Relaxed crystal structures

La2Th2O7 (P-4m2), relaxed in r2SCAN:
{"group": "P-4m2", "cell": {"a": 3.977, "c": 11.425}, "sites": [["La", "2g", 0, 0.5, 0.358], ["Th", "2g", 0, 0.5, 0.8776], ["O", "1a", 0, 0, 0], ["O", "1b", 0.5, 0.5, 0], ["O", "1c", 0.5, 0.5, 0.5], ["O", "2e", 0, 0, 0.253], ["O", "2f", 0.5, 0.5, 0.237]]}

LaPO4 (I41/a), relaxed in r2SCAN:
{"group": "I4_1/a", "origin": 2, "cell": {"a": 4.996, "c": 11.9}, "sites": [["La", "4b", 0, 0.25, 0.625], ["P", "4a", 0, 0.25, 0.125], ["O", "16f", 0.1016, 0.0125, 0.1964]]}

LaPO4 (I41/amd), relaxed in r2SCAN:
{"group": "I4_1/amd", "origin": 2, "cell": {"a": 7.235, "c": 6.325}, "sites": [["La", "4a", 0, 0.75, 0.125], ["P", "4b", 0, 0.25, 0.375], ["O", "16h", 0, 0.0812, 0.2254]]}

LaPO4 (Cmcm), relaxed in r2SCAN:
{"group": "Cmcm", "cell": {"a": 7.193, "b": 6.412, "c": 7.287}, "sites": [["La", "4c", 0, 0.6502, 0.25], ["P", "4c", 0, 0.1529, 0.25], ["O", "8g", 0.1716, 0.0098, 0.25], ["O", "8f", 0, 0.2993, 0.0819]]}

YPO4 (Cmcm), relaxed in r2SCAN:
{"group": "Cmcm", "cell": {"a": 6.907, "b": 6.091, "c": 6.901}, "sites": [["Y", "4c", 0, 0.6373, 0.25], ["P", "4c", 0, 0.1433, 0.25], ["O", "8g", 0.178, -0.0072, 0.25], ["O", "8f", 0, 0.2989, 0.074]]}

LaPO4 (I-42m), relaxed in r2SCAN:
{"group": "I-42m", "cell": {"a": 5.075, "c": 6.365}, "sites": [["La", "2b", 0, 0, 0.5], ["P", "2a", 0, 0, 0], ["O", "8i", 0.1732, 0.1732, 0.143]]}

La2O2(SO4) (I-42m), relaxed in r2SCAN:
{"group": "I-42m", "cell": {"a": 4.233, "c": 14.931}, "sites": [["La", "4e", 0, 0, 0.3281], ["S", "2a", 0, 0, 0], ["O", "4d", 0, 0.5, 0.25], ["O", "8i", 0.1988, 0.1988, 0.0582]]}
